Relaxed structures from a DFT study of Ga on N's site in GaN (P63mc)

They can include metastable forms and reference structures, such as a clean host or a free molecule. Learned potentials proposed many of the starting structures, and made any amorphous part.

A periodic cell (Ga151N149, charge +1, net moment 3 μB), relaxed in HSE06:
300
Lattice="15.9242 0 0 -7.9621 13.7908 0 0 0 15.534" pbc="T T T"
Ga -0.001 1.826 0
Ga 3.182 1.837 0.001
Ga 12.741 1.837 0.001
Ga -1.622 4.529 0.005
Ga 1.621 4.529 0.005
Ga 7.962 4.597 -0.002
Ga -3.191 7.352 0.01
Ga 3.19 7.352 0.01
Ga -4.851 10.122 0.005
Ga 4.85 10.122 0.005
Ga 7.962 10.116 0.001
Ga -6.381 12.878 0
Ga -3.23 12.93 0.005
Ga -0.001 12.878 0.01
Ga 3.228 12.93 0.005
Ga 6.38 12.878 0
Ga 0 7.019 0.127
Ga -1.884 10.282 0.127
Ga 1.883 10.282 0.127
N -0.001 1.836 1.952
N 3.182 1.837 1.952
N 6.368 1.84 1.951
N 9.556 1.84 1.951
N 12.741 1.837 1.952
N -1.597 4.586 1.957
N 1.596 4.586 1.957
N 4.777 4.595 1.951
N 7.962 4.597 1.951
N 11.146 4.595 1.951
N 0 7.304 2.025
N -3.185 7.355 1.962
N 3.184 7.355 1.962
N 6.371 7.356 1.951
N 9.552 7.356 1.951
N -4.789 10.115 1.957
N -1.638 10.139 2.025
N 1.637 10.139 2.025
N 4.788 10.115 1.957
N 7.962 10.116 1.952
N -6.373 12.873 1.952
N -3.193 12.881 1.957
N -0.001 12.871 1.962
N 3.192 12.881 1.957
N 6.372 12.873 1.952
Ga 1.591 0.919 2.592
Ga 4.774 0.93 2.595
Ga 7.962 0.931 2.589
Ga 11.149 0.93 2.595
Ga 14.332 0.919 2.592
Ga -0.001 3.669 2.594
Ga 3.192 3.67 2.595
Ga 6.371 3.679 2.589
Ga 9.552 3.679 2.589
Ga 12.731 3.67 2.595
Ga -1.622 6.411 2.63
Ga 1.621 6.411 2.63
Ga 4.786 6.43 2.589
Ga 7.962 6.434 2.589
Ga 11.137 6.43 2.589
Ga -3.221 9.181 2.63
Ga -0.001 9.194 2.563
Ga 3.22 9.181 2.63
Ga 6.379 9.191 2.595
Ga 9.544 9.191 2.595
Ga -4.785 11.956 2.594
Ga -1.6 11.99 2.63
Ga 1.598 11.99 2.63
Ga 4.784 11.956 2.594
Ga 7.962 11.953 2.592
N 1.592 0.92 4.543
N 4.777 0.923 4.544
N 7.962 0.926 4.539
N 11.147 0.923 4.544
N 14.331 0.92 4.543
N -0.001 3.675 4.543
N 3.187 3.676 4.544
N 6.37 3.678 4.541
N 9.553 3.678 4.541
N 12.736 3.676 4.544
N 4.782 6.433 4.539
N 7.962 6.435 4.541
N 11.141 6.433 4.539
N -0.001 9.194 4.524
N 6.372 9.192 4.544
N 9.551 9.192 4.544
N -4.78 11.953 4.543
N 4.779 11.953 4.543
N 7.962 11.952 4.543
N -1.602 6.429 4.566
N 1.601 6.429 4.566
N -3.196 9.19 4.566
N 3.195 9.19 4.566
N -1.594 11.963 4.566
N 1.593 11.963 4.566
Ga -0.001 1.836 5.18
Ga 3.183 1.838 5.181
Ga 6.369 1.843 5.18
Ga 9.554 1.843 5.18
Ga 12.74 1.838 5.181
Ga -1.595 4.584 5.184
Ga 1.594 4.584 5.184
Ga 4.78 4.595 5.18
Ga 7.962 4.597 5.178
Ga 11.143 4.595 5.18
Ga -3.199 7.347 5.187
Ga 3.198 7.347 5.187
Ga -0.001 7.355 5.173
Ga 6.372 7.353 5.18
Ga 9.551 7.353 5.18
Ga -4.79 10.118 5.184
Ga -1.593 10.113 5.174
Ga 1.592 10.113 5.174
Ga 4.789 10.118 5.184
Ga 7.962 10.114 5.181
Ga -6.373 12.873 5.18
Ga -3.196 12.879 5.184
Ga -0.001 12.887 5.187
Ga 3.195 12.879 5.184
Ga 6.372 12.873 5.18
N -0.001 1.837 7.13
N 3.183 1.838 7.131
N 6.369 1.84 7.131
N 9.554 1.84 7.131
N 12.74 1.838 7.131
N -1.594 4.587 7.13
N 1.592 4.587 7.13
N 4.778 4.596 7.131
N 7.962 4.597 7.13
N 11.145 4.596 7.131
N -3.194 7.35 7.129
N -0.001 7.353 7.13
N 3.193 7.35 7.129
N 6.37 7.355 7.131
N 9.553 7.355 7.131
N -4.787 10.118 7.13
N -1.595 10.114 7.13
N 1.593 10.114 7.13
N 4.786 10.118 7.13
N 7.962 10.114 7.131
N -6.372 12.873 7.13
N -3.194 12.877 7.13
N -0.001 12.882 7.129
N 3.193 12.877 7.13
N 6.371 12.873 7.13
Ga -1.603 6.426 7.744
Ga 1.602 6.426 7.744
Ga -3.199 9.19 7.744
Ga 3.198 9.19 7.744
Ga -1.596 11.966 7.744
Ga 1.595 11.966 7.744
Ga 1.591 0.919 7.766
Ga 4.776 0.924 7.767
Ga 7.962 0.927 7.77
Ga 11.147 0.924 7.767
Ga 14.332 0.919 7.766
Ga -0.001 3.672 7.767
Ga 3.188 3.675 7.767
Ga 6.37 3.678 7.767
Ga 9.553 3.678 7.767
Ga 12.735 3.675 7.767
Ga 4.783 6.432 7.77
Ga 7.962 6.434 7.767
Ga 11.14 6.432 7.77
Ga -0.001 9.194 7.753
Ga 6.373 9.192 7.767
Ga 9.55 9.192 7.767
Ga -4.783 11.955 7.767
Ga 4.781 11.955 7.767
Ga 7.962 11.953 7.766
N 1.591 0.919 9.718
N 4.777 0.924 9.718
N 7.962 0.923 9.722
N 11.147 0.924 9.718
N 14.332 0.919 9.718
N -0.001 3.676 9.718
N 3.188 3.675 9.718
N 6.37 3.678 9.719
N 9.553 3.678 9.719
N 12.735 3.675 9.718
N -1.612 6.421 9.693
N 1.611 6.421 9.693
N 4.78 6.434 9.722
N 7.962 6.435 9.719
N 11.143 6.434 9.722
N -3.208 9.185 9.693
N -0.001 9.194 9.728
N 3.207 9.185 9.693
N 6.373 9.192 9.718
N 9.55 9.192 9.718
N -4.779 11.953 9.718
N -1.596 11.976 9.693
N 1.595 11.976 9.693
N 4.778 11.953 9.718
N 7.962 11.953 9.718
Ga -1.597 4.587 10.349
Ga 1.596 4.587 10.349
Ga -0.001 7.303 10.264
Ga -3.19 7.353 10.346
Ga 3.188 7.353 10.346
Ga -4.789 10.115 10.349
Ga -1.638 10.14 10.264
Ga 1.637 10.14 10.264
Ga 4.788 10.115 10.349
Ga -3.192 12.88 10.349
Ga -0.001 12.876 10.346
Ga 3.191 12.88 10.349
Ga -0.001 1.836 10.353
Ga 3.183 1.838 10.351
Ga 6.369 1.842 10.355
Ga 9.554 1.842 10.355
Ga 12.74 1.838 10.351
Ga 4.779 4.596 10.355
Ga 7.962 4.597 10.354
Ga 11.144 4.596 10.355
Ga 6.372 7.354 10.355
Ga 9.551 7.354 10.355
Ga 7.962 10.115 10.351
Ga -6.373 12.873 10.353
Ga 6.371 12.873 10.353
N -0.001 7.295 12.216
N -1.645 10.144 12.216
N 1.644 10.144 12.216
N -0.001 1.837 12.306
N 3.182 1.838 12.303
N 6.37 1.839 12.308
N 9.553 1.839 12.308
N 12.741 1.838 12.303
N -1.595 4.589 12.303
N 1.593 4.589 12.303
N 4.777 4.598 12.308
N 7.962 4.597 12.307
N 11.146 4.598 12.308
N -3.18 7.358 12.309
N 3.179 7.358 12.308
N 6.368 7.354 12.308
N 9.555 7.354 12.308
N -4.785 10.116 12.303
N 4.784 10.116 12.303
N 7.962 10.116 12.303
N -6.372 12.873 12.306
N -3.191 12.877 12.303
N -0.001 12.865 12.309
N 3.19 12.877 12.303
N 6.371 12.873 12.306
Ga -0.001 9.194 12.487
Ga 1.592 0.919 12.94
Ga 4.775 0.925 12.936
Ga 7.962 0.92 12.944
Ga 11.148 0.925 12.936
Ga 14.332 0.919 12.94
Ga -0.001 3.672 12.939
Ga 3.188 3.673 12.936
Ga 6.371 3.679 12.942
Ga 9.552 3.679 12.942
Ga 12.735 3.673 12.936
Ga -1.594 6.425 12.931
Ga 1.593 6.425 12.931
Ga 4.777 6.435 12.944
Ga 7.962 6.434 12.942
Ga 11.146 6.435 12.944
Ga -3.195 9.198 12.931
Ga 3.194 9.198 12.931
Ga 6.375 9.193 12.936
Ga 9.548 9.193 12.936
Ga -4.783 11.955 12.939
Ga -1.602 11.959 12.931
Ga 1.6 11.959 12.931
Ga 4.782 11.955 12.939
Ga 7.962 11.952 12.94
Ga -0.001 9.194 14.826
N 1.592 0.92 14.895
N 4.771 0.946 14.889
N 7.962 0.919 14.899
N 11.152 0.946 14.889
N 14.331 0.92 14.895
N -0.001 3.665 14.898
N 3.204 3.659 14.889
N 6.373 3.68 14.895
N 9.55 3.68 14.895
N 12.719 3.659 14.889
N -1.632 6.362 14.894
N 1.631 6.363 14.894
N 4.777 6.436 14.899
N 7.962 6.432 14.895
N 11.146 6.436 14.899
N -3.268 9.197 14.894
N 3.267 9.197 14.894
N 6.395 9.186 14.889
N 9.528 9.186 14.889
N -4.789 11.958 14.898
N -1.637 12.022 14.894
N 1.636 12.022 14.894
N 4.788 11.958 14.898
N 7.962 11.952 14.895
Ga 6.371 1.846 15.532
Ga 9.552 1.846 15.532
Ga 4.784 4.595 15.532
Ga 11.14 4.595 15.532
Ga 6.374 7.35 15.532
Ga 9.549 7.35 15.532

A periodic cell (Ga151N149, net moment 2 μB), relaxed in HSE06:
300
Lattice="15.9242 0 0 -7.9621 13.7908 0 0 0 15.534" pbc="T T T"
Ga -0.001 1.83 -0.001
Ga 3.182 1.838 0
Ga 12.741 1.838 0
Ga -1.616 4.544 0.002
Ga 1.615 4.544 0.002
Ga 7.961 4.597 -0.001
Ga -3.178 7.36 0.005
Ga 3.176 7.36 0.005
Ga -4.835 10.12 0.002
Ga 4.834 10.12 0.002
Ga 7.961 10.116 0
Ga -6.379 12.876 -0.001
Ga -3.22 12.918 0.002
Ga -0.001 12.863 0.005
Ga 3.219 12.918 0.002
Ga 6.377 12.876 -0.001
Ga 0 7.079 0.159
Ga -1.832 10.252 0.158
Ga 1.831 10.251 0.159
N -0.001 1.835 1.953
N 3.181 1.837 1.953
N 6.367 1.841 1.951
N 9.556 1.841 1.951
N 12.742 1.838 1.953
N -1.599 4.583 1.957
N 1.598 4.583 1.957
N 4.778 4.595 1.951
N 7.961 4.597 1.953
N 11.145 4.595 1.951
N -3.186 7.355 1.963
N 3.184 7.355 1.963
N 6.372 7.356 1.951
N 9.551 7.356 1.951
N -4.793 10.115 1.957
N 4.792 10.115 1.957
N 7.961 10.117 1.953
N -6.373 12.874 1.953
N -3.195 12.884 1.957
N -0.001 12.872 1.963
N 3.193 12.884 1.957
N 6.372 12.874 1.953
N -0.001 7.286 2.069
N -1.653 10.148 2.068
N 1.652 10.148 2.069
Ga -0.001 9.194 2.542
Ga 1.591 0.919 2.591
Ga 4.774 0.929 2.593
Ga 7.961 0.928 2.586
Ga 11.149 0.929 2.593
Ga 14.332 0.919 2.591
Ga -0.001 3.671 2.592
Ga 3.191 3.67 2.593
Ga 6.371 3.679 2.589
Ga 9.552 3.679 2.589
Ga 12.732 3.67 2.593
Ga -1.624 6.408 2.637
Ga 1.623 6.408 2.637
Ga 4.784 6.432 2.586
Ga 7.961 6.434 2.589
Ga 11.139 6.432 2.586
Ga -3.225 9.182 2.637
Ga 3.224 9.181 2.637
Ga 6.379 9.192 2.593
Ga 9.544 9.192 2.593
Ga -4.783 11.956 2.592
Ga -1.602 11.993 2.637
Ga 1.601 11.993 2.637
Ga 4.782 11.956 2.592
Ga 7.961 11.953 2.591
N 1.592 0.92 4.543
N 4.776 0.925 4.543
N 7.961 0.93 4.538
N 11.147 0.925 4.543
N 14.331 0.92 4.543
N -0.001 3.674 4.542
N 3.189 3.674 4.543
N 6.37 3.679 4.541
N 9.553 3.679 4.541
N 12.734 3.674 4.543
N 4.785 6.431 4.538
N 7.961 6.435 4.541
N 11.138 6.431 4.538
N -0.001 9.194 4.521
N 6.374 9.192 4.544
N 9.549 9.192 4.543
N -4.781 11.954 4.542
N 4.78 11.954 4.542
N 7.961 11.952 4.543
N -1.608 6.424 4.573
N 1.607 6.424 4.573
N -3.203 9.187 4.573
N 3.202 9.187 4.573
N -1.596 11.971 4.573
N 1.594 11.971 4.573
Ga -0.001 1.836 5.181
Ga 3.184 1.839 5.182
Ga 6.369 1.843 5.18
Ga 9.554 1.843 5.18
Ga 12.739 1.839 5.182
Ga -1.595 4.583 5.186
Ga 1.594 4.583 5.186
Ga 4.78 4.595 5.18
Ga 7.961 4.597 5.179
Ga 11.143 4.595 5.18
Ga -3.202 7.346 5.188
Ga 3.201 7.346 5.188
Ga -0.001 7.356 5.162
Ga 6.372 7.354 5.18
Ga 9.551 7.354 5.18
Ga -4.792 10.119 5.186
Ga -1.593 10.113 5.162
Ga 1.592 10.113 5.162
Ga 4.791 10.119 5.186
Ga 7.962 10.114 5.182
Ga -6.373 12.873 5.181
Ga -3.197 12.881 5.186
Ga -0.001 12.891 5.188
Ga 3.196 12.881 5.186
Ga 6.372 12.873 5.181
N -0.001 1.836 7.132
N 3.183 1.839 7.133
N 6.369 1.841 7.132
N 9.554 1.841 7.132
N 12.74 1.839 7.133
N -1.594 4.583 7.129
N 1.593 4.583 7.129
N 4.778 4.596 7.132
N 7.961 4.597 7.132
N 11.145 4.596 7.132
N -3.198 7.348 7.126
N -0.001 7.349 7.117
N 3.197 7.348 7.126
N 6.371 7.355 7.132
N 9.552 7.355 7.132
N -4.791 10.12 7.129
N -1.599 10.117 7.117
N 1.597 10.117 7.117
N 4.789 10.12 7.129
N 7.961 10.114 7.133
N -6.373 12.873 7.132
N -3.197 12.88 7.129
N -0.001 12.886 7.126
N 3.196 12.88 7.129
N 6.372 12.873 7.132
Ga -1.603 6.427 7.737
Ga 1.602 6.427 7.737
Ga -3.198 9.19 7.737
Ga -0.001 9.194 7.734
Ga 3.197 9.19 7.737
Ga -1.596 11.966 7.737
Ga 1.594 11.966 7.737
Ga 1.591 0.919 7.769
Ga 4.776 0.923 7.77
Ga 7.961 0.926 7.773
Ga 11.147 0.923 7.77
Ga 14.332 0.919 7.769
Ga -0.001 3.673 7.77
Ga 3.187 3.675 7.77
Ga 6.37 3.678 7.77
Ga 9.553 3.678 7.77
Ga 12.736 3.675 7.77
Ga 4.782 6.433 7.773
Ga 7.961 6.435 7.77
Ga 11.141 6.433 7.773
Ga 6.373 9.193 7.77
Ga 9.55 9.193 7.77
Ga -4.782 11.955 7.77
Ga 4.781 11.955 7.77
Ga 7.961 11.953 7.769
N 1.591 0.919 9.72
N 4.776 0.924 9.721
N 7.961 0.924 9.724
N 11.147 0.924 9.721
N 14.332 0.919 9.72
N -0.001 3.677 9.72
N 3.188 3.675 9.721
N 6.37 3.678 9.722
N 9.553 3.678 9.722
N 12.735 3.675 9.721
N -1.616 6.42 9.678
N 1.615 6.42 9.678
N 4.781 6.434 9.724
N 7.961 6.435 9.722
N 11.142 6.434 9.724
N -3.211 9.182 9.678
N -0.001 9.194 9.685
N 3.21 9.182 9.678
N 6.373 9.192 9.721
N 9.55 9.192 9.721
N -4.779 11.953 9.72
N -1.596 11.981 9.678
N 1.594 11.981 9.678
N 4.778 11.953 9.72
N 7.961 11.953 9.72
Ga -0.001 7.314 10.251
Ga -3.184 7.356 10.345
Ga 3.183 7.356 10.345
Ga -1.629 10.134 10.251
Ga 1.628 10.134 10.251
Ga -0.001 12.87 10.345
Ga -0.001 1.839 10.356
Ga 3.184 1.839 10.355
Ga 6.369 1.84 10.358
Ga 9.554 1.84 10.358
Ga 12.739 1.839 10.355
Ga -1.596 4.596 10.352
Ga 1.595 4.596 10.352
Ga 4.778 4.597 10.358
Ga 7.961 4.597 10.357
Ga 11.145 4.597 10.358
Ga 6.37 7.355 10.358
Ga 9.553 7.355 10.358
Ga -4.781 10.112 10.352
Ga 4.779 10.112 10.352
Ga 7.961 10.114 10.355
Ga -6.371 12.872 10.356
Ga -3.186 12.875 10.352
Ga 3.184 12.875 10.352
Ga 6.369 12.872 10.356
N -0.001 7.277 12.163
N -1.661 10.153 12.163
N 1.66 10.153 12.163
N -0.001 1.837 12.309
N 3.183 1.838 12.306
N 6.371 1.839 12.311
N 9.552 1.839 12.311
N 12.74 1.838 12.306
N -1.596 4.592 12.305
N 1.595 4.592 12.305
N 4.777 4.599 12.311
N 7.961 4.597 12.309
N 11.146 4.599 12.311
N -3.177 7.36 12.307
N 3.176 7.36 12.307
N 6.368 7.354 12.311
N 9.555 7.354 12.311
N -4.785 10.114 12.305
N 4.783 10.114 12.305
N 7.961 10.115 12.306
N -6.372 12.873 12.309
N -3.189 12.877 12.305
N -0.001 12.862 12.307
N 3.188 12.877 12.305
N 6.371 12.873 12.309
Ga -0.001 9.194 12.587
Ga 1.592 0.92 12.942
Ga 4.776 0.921 12.938
Ga 7.961 0.91 12.945
Ga 11.147 0.921 12.938
Ga 14.331 0.92 12.942
Ga -0.001 3.678 12.938
Ga 3.185 3.677 12.938
Ga 6.37 3.678 12.944
Ga 9.553 3.678 12.944
Ga 12.738 3.677 12.938
Ga -1.573 6.442 12.927
Ga 1.572 6.442 12.927
Ga 4.769 6.441 12.945
Ga 7.961 6.435 12.944
Ga 11.154 6.441 12.945
Ga -3.171 9.208 12.927
Ga 3.169 9.208 12.927
Ga 6.371 9.194 12.938
Ga 9.552 9.194 12.938
Ga -1.598 11.932 12.927
Ga 1.597 11.932 12.927
Ga -4.778 11.952 12.938
Ga 4.777 11.952 12.938
Ga 7.961 11.952 12.942
Ga -0.001 9.194 14.803
N 1.592 0.92 14.897
N 4.771 0.943 14.892
N 7.961 0.915 14.901
N 11.152 0.942 14.892
N 14.331 0.92 14.897
N -0.001 3.664 14.899
N 3.201 3.661 14.892
N 6.372 3.679 14.897
N 9.551 3.68 14.897
N 12.722 3.661 14.892
N -1.62 6.371 14.897
N 1.619 6.371 14.896
N 4.773 6.438 14.901
N 7.961 6.433 14.897
N 11.15 6.438 14.901
N -3.255 9.204 14.896
N 3.254 9.203 14.897
N 6.392 9.188 14.892
N 9.531 9.188 14.892
N -4.79 11.959 14.899
N -1.636 12.008 14.896
N 1.635 12.008 14.897
N 4.788 11.959 14.899
N 7.961 11.952 14.897
Ga 6.372 1.842 15.53
Ga 9.551 1.842 15.53
Ga 4.78 4.598 15.53
Ga 11.143 4.598 15.53
Ga 6.37 7.352 15.53
Ga 9.553 7.352 15.53

A periodic cell (Ga151N149, charge -1, net moment 1 μB), relaxed in HSE06:
300
Lattice="15.9242 0 0 -7.9621 13.7908 0 0 0 15.534" pbc="T T T"
Ga -0.005 1.826 0
Ga 3.18 1.837 0.003
Ga 12.74 1.839 0.001
Ga 1.627 4.516 0.005
Ga -1.606 4.555 0.001
Ga -4.825 10.125 0.002
Ga 4.83 10.116 0.003
Ga 7.963 10.115 0.001
Ga -6.385 12.876 0
Ga -3.239 12.943 0.005
Ga 3.212 12.913 0.002
Ga 6.372 12.874 0.001
Ga 0.086 7.117 0.1
Ga -1.762 10.303 0.1
Ga 1.795 10.223 0.153
N -0.003 1.832 1.955
N 3.179 1.837 1.958
N 6.368 1.843 1.952
N 9.557 1.844 1.953
N 12.741 1.837 1.955
N -1.598 4.577 1.959
N 1.602 4.572 1.963
N 4.78 4.593 1.952
N 7.965 4.599 1.954
N 11.149 4.597 1.951
N -3.179 7.359 1.96
N 3.189 7.352 1.961
N 6.376 7.355 1.953
N 9.555 7.357 1.951
N -4.8 10.12 1.959
N 4.794 10.114 1.96
N 7.96 10.117 1.955
N -6.378 12.874 1.955
N -3.203 12.894 1.963
N -0.002 12.876 1.962
N 3.194 12.886 1.96
N 6.37 12.872 1.956
N 0.008 7.273 2.058
N -1.663 10.163 2.061
N 1.658 10.151 2.077
Ga -0.01 9.191 2.5
Ga 1.589 0.919 2.593
Ga 4.773 0.932 2.596
Ga 7.962 0.927 2.583
Ga 11.149 0.929 2.593
Ga 14.33 0.918 2.592
Ga 0 3.671 2.591
Ga 3.193 3.669 2.596
Ga 6.373 3.68 2.587
Ga 9.557 3.681 2.588
Ga 12.735 3.672 2.592
Ga -1.608 6.412 2.617
Ga 1.619 6.406 2.628
Ga 4.784 6.432 2.583
Ga 7.967 6.436 2.588
Ga 11.15 6.438 2.58
Ga -3.216 9.194 2.618
Ga 3.22 9.18 2.632
Ga 6.379 9.192 2.594
Ga 9.546 9.194 2.592
Ga -4.785 11.957 2.592
Ga -1.607 11.991 2.628
Ga 1.597 11.99 2.631
Ga 4.778 11.953 2.592
Ga 7.959 11.953 2.592
N 1.591 0.92 4.546
N 4.776 0.928 4.547
N 7.962 0.932 4.538
N 11.147 0.925 4.546
N 14.33 0.919 4.546
N 0 3.672 4.544
N 3.192 3.674 4.547
N 6.373 3.68 4.542
N 9.555 3.68 4.542
N 12.734 3.673 4.544
N 4.788 6.43 4.538
N 7.964 6.435 4.542
N 11.139 6.431 4.535
N -0.002 9.193 4.506
N 6.374 9.192 4.546
N 9.547 9.192 4.544
N -4.783 11.956 4.544
N 4.779 11.953 4.545
N 7.96 11.952 4.546
N -1.608 6.423 4.564
N 1.611 6.421 4.571
N -3.206 9.188 4.565
N 3.204 9.185 4.572
N -1.596 11.977 4.571
N 1.593 11.973 4.571
Ga 0 7.358 5.147
Ga -1.591 10.113 5.146
Ga 1.586 10.11 5.149
Ga -0.002 1.836 5.181
Ga 3.184 1.839 5.184
Ga 6.371 1.844 5.18
Ga 9.554 1.843 5.18
Ga 12.738 1.839 5.183
Ga -1.595 4.586 5.18
Ga 1.595 4.583 5.183
Ga 4.782 4.596 5.18
Ga 7.964 4.598 5.179
Ga 11.145 4.598 5.178
Ga -3.197 7.348 5.178
Ga 3.201 7.345 5.185
Ga 6.373 7.353 5.18
Ga 9.554 7.354 5.178
Ga -4.789 10.118 5.181
Ga 4.787 10.117 5.186
Ga 7.961 10.113 5.183
Ga -6.374 12.872 5.181
Ga -3.196 12.881 5.183
Ga -0.001 12.891 5.185
Ga 3.192 12.879 5.185
Ga 6.369 12.872 5.182
N -0.002 1.835 7.132
N 3.183 1.838 7.134
N 6.37 1.842 7.133
N 9.555 1.842 7.133
N 12.739 1.838 7.134
N -1.594 4.582 7.126
N 1.593 4.581 7.127
N 4.779 4.596 7.133
N 7.963 4.598 7.133
N 11.146 4.597 7.132
N -3.198 7.348 7.119
N 0 7.348 7.107
N 3.198 7.348 7.124
N 6.372 7.354 7.133
N 9.553 7.355 7.132
N -4.792 10.12 7.126
N -1.599 10.117 7.107
N 1.596 10.116 7.109
N 4.788 10.119 7.131
N 7.96 10.114 7.134
N -6.375 12.873 7.133
N -3.199 12.88 7.128
N 0 12.887 7.125
N 3.194 12.878 7.131
N 6.37 12.872 7.134
Ga -1.602 6.428 7.732
Ga 1.601 6.428 7.733
Ga -3.197 9.19 7.732
Ga -0.002 9.193 7.727
Ga 3.192 9.19 7.738
Ga -1.596 11.964 7.733
Ga 1.592 11.961 7.738
Ga 1.591 0.919 7.769
Ga 4.776 0.923 7.77
Ga 7.962 0.925 7.774
Ga 11.146 0.922 7.772
Ga 14.33 0.919 7.77
Ga -0.001 3.674 7.768
Ga 3.187 3.676 7.77
Ga 6.371 3.678 7.771
Ga 9.555 3.679 7.771
Ga 12.737 3.676 7.77
Ga 4.782 6.433 7.774
Ga 7.963 6.436 7.771
Ga 11.144 6.435 7.772
Ga 6.371 9.193 7.772
Ga 9.552 9.194 7.771
Ga -4.782 11.954 7.768
Ga 4.778 11.953 7.772
Ga 7.96 11.952 7.77
N 1.59 0.919 9.72
N 4.776 0.925 9.719
N 7.962 0.924 9.724
N 11.146 0.922 9.722
N 14.33 0.918 9.721
N -0.002 3.675 9.717
N 3.189 3.674 9.719
N 6.371 3.679 9.723
N 9.555 3.679 9.723
N 12.736 3.674 9.72
N -1.617 6.419 9.67
N 1.617 6.418 9.671
N 4.782 6.434 9.724
N 7.963 6.436 9.723
N 11.145 6.435 9.723
N -3.213 9.182 9.67
N -0.005 9.192 9.676
N 3.203 9.183 9.679
N 6.371 9.192 9.722
N 9.549 9.193 9.72
N -4.781 11.953 9.717
N -1.596 11.983 9.671
N 1.592 11.974 9.68
N 4.775 11.951 9.721
N 7.959 11.952 9.721
Ga 0 7.313 10.251
Ga -3.179 7.359 10.348
Ga 3.18 7.355 10.347
Ga -1.629 10.135 10.252
Ga 1.615 10.127 10.267
Ga -0.002 12.868 10.348
Ga -0.002 1.839 10.358
Ga 3.183 1.838 10.356
Ga 6.369 1.839 10.36
Ga 9.554 1.84 10.361
Ga 12.738 1.838 10.358
Ga -1.595 4.598 10.354
Ga 1.594 4.595 10.351
Ga 4.778 4.597 10.36
Ga 7.963 4.598 10.359
Ga 11.148 4.599 10.361
Ga 6.37 7.354 10.361
Ga 9.556 7.356 10.361
Ga -4.778 10.112 10.354
Ga 4.774 10.109 10.356
Ga 7.961 10.113 10.358
Ga -6.371 12.871 10.358
Ga -3.186 12.874 10.351
Ga 3.179 12.871 10.356
Ga 6.366 12.87 10.359
N 0.004 7.263 12.153
N 1.643 10.142 12.179
N -1.67 10.162 12.153
N -0.003 1.834 12.308
N 3.181 1.837 12.303
N 6.371 1.84 12.311
N 9.553 1.841 12.312
N 12.738 1.837 12.307
N -1.595 4.589 12.304
N 1.597 4.583 12.297
N 4.779 4.598 12.311
N 7.964 4.598 12.31
N 11.149 4.602 12.312
N -3.17 7.364 12.306
N 3.179 7.358 12.304
N 6.371 7.353 12.312
N 9.56 7.355 12.312
N -4.786 10.116 12.303
N 4.778 10.111 12.306
N 7.959 10.114 12.307
N -6.376 12.872 12.308
N -3.195 12.883 12.298
N -0.001 12.864 12.305
N 3.182 12.873 12.307
N 6.366 12.87 12.31
Ga -0.028 9.177 12.634
Ga 1.591 0.919 12.943
Ga 4.774 0.922 12.941
Ga 7.962 0.909 12.949
Ga 11.145 0.917 12.942
Ga 14.329 0.918 12.943
Ga 0.001 3.677 12.94
Ga 3.185 3.674 12.941
Ga 6.372 3.679 12.947
Ga 9.558 3.681 12.947
Ga 12.742 3.678 12.942
Ga -1.563 6.445 12.941
Ga 1.575 6.435 12.936
Ga 4.769 6.441 12.948
Ga 7.966 6.437 12.947
Ga 11.165 6.447 12.949
Ga -3.164 9.216 12.942
Ga 3.158 9.203 12.939
Ga 6.367 9.194 12.941
Ga 9.555 9.197 12.942
Ga -1.602 11.937 12.937
Ga 1.587 11.923 12.94
Ga 4.771 11.949 12.942
Ga -4.778 11.954 12.94
Ga 7.959 11.951 12.943
Ga -0.025 9.185 14.838
N 1.588 0.918 14.898
N 7.968 0.927 14.902
N 11.155 0.943 14.894
N 14.328 0.915 14.898
N 4.762 0.964 14.891
N 3.216 3.644 14.891
N 0.002 3.652 14.899
N 6.38 3.683 14.899
N 9.56 3.686 14.899
N 12.727 3.659 14.894
N 1.68 6.295 14.885
N -1.602 6.363 14.9
N 4.788 6.436 14.902
N 7.972 6.436 14.899
N 11.165 6.446 14.903
N -3.262 9.223 14.899
N 3.267 9.201 14.9
N 6.396 9.189 14.894
N 9.53 9.193 14.894
N -4.8 11.968 14.899
N 1.637 12.011 14.901
N 4.787 11.958 14.901
N 7.956 11.952 14.898
N -1.673 12.098 14.886
Ga 6.372 1.843 15.528
Ga 9.555 1.846 15.531
Ga 4.783 4.597 15.528
Ga 7.968 4.6 15.532
Ga 11.154 4.607 15.529
Ga -3.144 7.381 15.531
Ga 3.175 7.354 15.53
Ga 6.377 7.352 15.53
Ga 9.566 7.357 15.529
Ga -0.008 12.86 15.531
